Relaxed structures: Ibam Ba2ZnSb2(110) on R3m InSe(0001)

2 cells of Ba2ZnSb2(110) on 8 of InSe(0001), with [001] along [10-10]; the film is strained by +1.2% and +0.0% in the plane and −0.3% along its normal. The learned potential PET-MAD placed the film on the substrate, for up to three pairs of terminations. DFT then relaxed up to 6 Å on each side of the interface, with the rest of the substrate held and the rest of the film rigid, and the same atoms of each slab alone.

The interface (32 Ba, 48 In, 32 Sb, 48 Se and 16 Zn atoms), relaxed in r2SCAN+rVV10:
176
Lattice="0 6.9663 0 -16.088 0 0 0 0 64" pbc="T T F"
Se -16.083 0.006 7.429
Se -12.061 0.006 7.429
Se -8.039 0.006 7.429
Se -4.017 0.006 7.429
Se -14.072 3.489 7.429
Se -10.05 3.489 7.429
Se -6.028 3.489 7.429
Se -2.006 3.489 7.429
In -16.083 2.328 8.702
In -12.061 2.328 8.702
In -8.039 2.328 8.702
In -4.017 2.328 8.702
In -14.072 5.812 8.702
In -10.05 5.812 8.702
In -6.028 5.812 8.702
In -2.006 5.812 8.702
In -12.066 2.322 11.497
In -8.044 2.322 11.497
In -4.022 2.322 11.497
In 0 2.322 11.497
In -14.077 5.805 11.497
In -10.055 5.805 11.497
In -6.033 5.805 11.497
In -2.011 5.805 11.497
Se -12.066 0 12.768
Se -8.044 0 12.768
Se -4.022 0 12.768
Se 0 0 12.768
Se -14.077 3.483 12.768
Se -10.055 3.483 12.768
Se -6.033 3.483 12.768
Se -2.011 3.483 12.768
Se -12.066 2.322 15.872
Se -8.044 2.322 15.872
Se -4.022 2.322 15.872
Se 0 2.322 15.872
Se -14.077 5.805 15.872
Se -10.055 5.805 15.872
Se -6.033 5.805 15.872
Se -2.011 5.805 15.872
In -14.077 1.161 17.142
In -10.055 1.161 17.142
In -6.033 1.161 17.142
In -2.011 1.161 17.142
In -12.066 4.644 17.142
In -8.044 4.644 17.142
In -4.022 4.644 17.142
In 0 4.644 17.142
In -14.077 1.161 19.93
In -10.055 1.161 19.93
In -6.033 1.161 19.93
In -2.011 1.161 19.93
In -12.066 4.644 19.93
In -8.044 4.644 19.93
In -4.022 4.644 19.93
In 0 4.644 19.93
Se -12.066 2.322 21.2
Se -8.044 2.322 21.2
Se -4.022 2.322 21.2
Se 0 2.322 21.2
Se -14.077 5.805 21.2
Se -10.055 5.805 21.2
Se -6.033 5.805 21.2
Se -2.011 5.805 21.2
Se -14.077 1.161 24.304
Se -10.055 1.161 24.304
Se -6.033 1.161 24.304
Se -2.011 1.161 24.304
Se -12.066 4.644 24.304
Se -8.044 4.644 24.304
Se -4.022 4.644 24.304
Se 0 4.644 24.304
In -0.001 0.014 25.526
In -6.021 3.482 25.542
In -8.043 0.007 25.578
In -14.066 3.481 25.577
In -10.066 3.485 25.56
In -2.021 3.479 25.575
In -12.061 6.963 25.579
In -4.029 6.96 25.595
In -16.084 0.031 28.275
In -10.11 3.426 28.337
In -5.958 3.43 28.302
In -8.048 0.054 28.381
In -2.066 3.429 28.376
In -13.999 3.457 28.38
In -12.062 6.935 28.381
In -3.958 6.922 28.41
Se -16.082 4.641 29.497
Se -8.025 4.615 29.478
Se -14.08 1.125 29.673
Se -10.054 1.147 29.725
Se -1.967 1.137 29.725
Se -6.003 1.15 29.673
Se -12.042 4.641 29.72
Se -4.03 4.597 29.716
Ba -7.99 2.772 32.219
Ba -16.025 6.47 32.241
Sb -16.044 2.92 32.846
Sb -7.997 6.318 32.852
Ba -3.331 2.917 33.766
Ba -11.369 6.322 33.762
Sb -10.736 2.838 34.235
Sb -2.691 6.4 34.238
Zn -8.699 4.611 34.849
Zn -8.709 1.058 34.873
Zn -0.666 1.218 34.878
Zn -0.657 4.622 34.852
Sb -6.585 2.85 35.399
Sb -14.628 6.384 35.407
Ba -13.983 2.894 35.737
Ba -5.941 6.341 35.738
Sb -1.396 2.91 36.877
Sb -9.439 6.329 36.873
Ba -9.473 2.877 37.585
Ba -1.429 6.36 37.585
Ba -4.609 2.879 38.424
Ba -12.653 6.362 38.424
Sb -12.726 2.865 39.169
Sb -4.682 6.348 39.169
Ba -0.079 2.876 40.2
Ba -8.123 6.359 40.2
Sb -7.446 2.905 40.596
Sb -15.49 6.388 40.596
Zn -13.421 1.148 41.216
Zn -5.396 1.128 41.2
Zn -13.44 4.611 41.2
Zn -5.377 4.631 41.216
Sb -3.329 2.849 41.817
Sb -11.373 6.333 41.817
Ba -10.699 2.882 42.217
Ba -2.655 6.365 42.217
Sb -14.144 2.891 43.245
Sb -6.1 6.375 43.245
Ba -6.169 2.877 43.989
Ba -14.213 6.36 43.989
Ba -1.306 2.879 44.828
Ba -9.35 6.362 44.828
Sb -9.423 2.865 45.572
Sb -1.379 6.348 45.572
Ba -12.864 2.876 46.603
Ba -4.82 6.359 46.603
Sb -4.143 2.905 46.999
Sb -12.187 6.388 46.999
Zn -10.118 1.148 47.619
Zn -2.092 1.128 47.604
Zn -10.136 4.611 47.604
Zn -2.074 4.631 47.619
Sb -0.026 2.849 48.221
Sb -8.07 6.333 48.221
Ba -7.395 2.882 48.62
Ba -15.439 6.365 48.62
Sb -10.84 2.891 49.648
Sb -2.796 6.375 49.648
Ba -2.866 2.877 50.392
Ba -10.91 6.36 50.392
Ba -14.091 2.879 51.231
Ba -6.047 6.362 51.231
Sb -6.113 2.877 51.938
Sb -14.157 6.36 51.938
Ba -9.623 2.879 53.083
Ba -1.579 6.362 53.083
Sb -0.862 2.878 53.428
Sb -8.906 6.362 53.428
Zn -14.877 1.072 53.947
Zn -6.832 1.197 53.944
Zn -6.833 4.555 53.947
Zn -14.876 4.681 53.944
Sb -12.853 2.876 54.59
Sb -4.809 6.359 54.59
Ba -4.13 2.883 54.913
Ba -12.174 6.366 54.913
Sb -7.486 2.872 56.021
Sb -15.53 6.355 56.021
Ba -15.538 2.873 56.579
Ba -7.494 6.356 56.579

The strained slab of Ibam Ba2ZnSb2(110) alone (32 Ba, 32 Sb and 16 Zn atoms), relaxed in r2SCAN+rVV10:
80
Lattice="0 6.9663 0 -16.088 0 0 0 0 38.4" pbc="T T F"
Ba -8.013 2.872 7.035
Ba -16.056 6.358 7.035
Sb -16.085 2.882 7.579
Sb -8.044 6.346 7.578
Ba -3.277 2.886 8.715
Ba -11.324 6.344 8.714
Sb -10.707 2.869 9.037
Sb -2.662 6.361 9.037
Zn -8.666 1.087 9.648
Zn -0.622 1.176 9.65
Zn -0.621 4.573 9.653
Zn -8.666 4.656 9.653
Sb -6.573 2.87 10.166
Sb -14.617 6.356 10.168
Ba -13.967 2.87 10.495
Ba -5.923 6.356 10.494
Sb -1.343 2.873 11.683
Sb -9.387 6.358 11.682
Ba -9.454 2.873 12.379
Ba -1.41 6.356 12.379
Ba -4.591 2.876 13.218
Ba -12.635 6.359 13.218
Sb -12.707 2.861 13.963
Sb -4.663 6.344 13.963
Ba -0.061 2.872 14.994
Ba -8.105 6.356 14.994
Sb -7.427 2.902 15.39
Sb -15.471 6.385 15.39
Zn -13.402 1.145 16.01
Zn -5.377 1.124 15.994
Zn -13.421 4.607 15.994
Zn -5.358 4.628 16.01
Sb -3.311 2.846 16.611
Sb -11.355 6.329 16.611
Ba -10.68 2.878 17.011
Ba -2.636 6.361 17.011
Sb -14.125 2.888 18.039
Sb -6.081 6.371 18.039
Ba -6.151 2.873 18.783
Ba -14.195 6.356 18.783
Ba -1.288 2.876 19.622
Ba -9.332 6.359 19.622
Sb -9.404 2.861 20.366
Sb -1.36 6.344 20.366
Ba -12.845 2.872 21.397
Ba -4.801 6.356 21.397
Sb -4.124 2.902 21.793
Sb -12.168 6.385 21.793
Zn -10.099 1.145 22.413
Zn -2.074 1.124 22.398
Zn -10.118 4.607 22.398
Zn -2.055 4.628 22.413
Sb -0.007 2.846 23.015
Sb -8.051 6.329 23.015
Ba -7.377 2.878 23.414
Ba -15.421 6.361 23.414
Sb -10.822 2.888 24.442
Sb -2.778 6.371 24.442
Ba -2.847 2.873 25.186
Ba -10.891 6.356 25.186
Ba -14.072 2.876 26.025
Ba -6.028 6.359 26.025
Sb -6.095 2.873 26.732
Sb -14.139 6.357 26.732
Ba -9.605 2.875 27.877
Ba -1.561 6.358 27.877
Sb -0.844 2.875 28.222
Sb -8.888 6.358 28.222
Zn -14.859 1.068 28.741
Zn -6.813 1.194 28.738
Zn -6.815 4.551 28.741
Zn -14.857 4.677 28.738
Sb -12.834 2.872 29.384
Sb -4.79 6.355 29.384
Ba -4.112 2.879 29.707
Ba -12.156 6.362 29.707
Sb -7.468 2.868 30.815
Sb -15.512 6.351 30.815
Ba -15.519 2.869 31.373
Ba -7.475 6.352 31.373
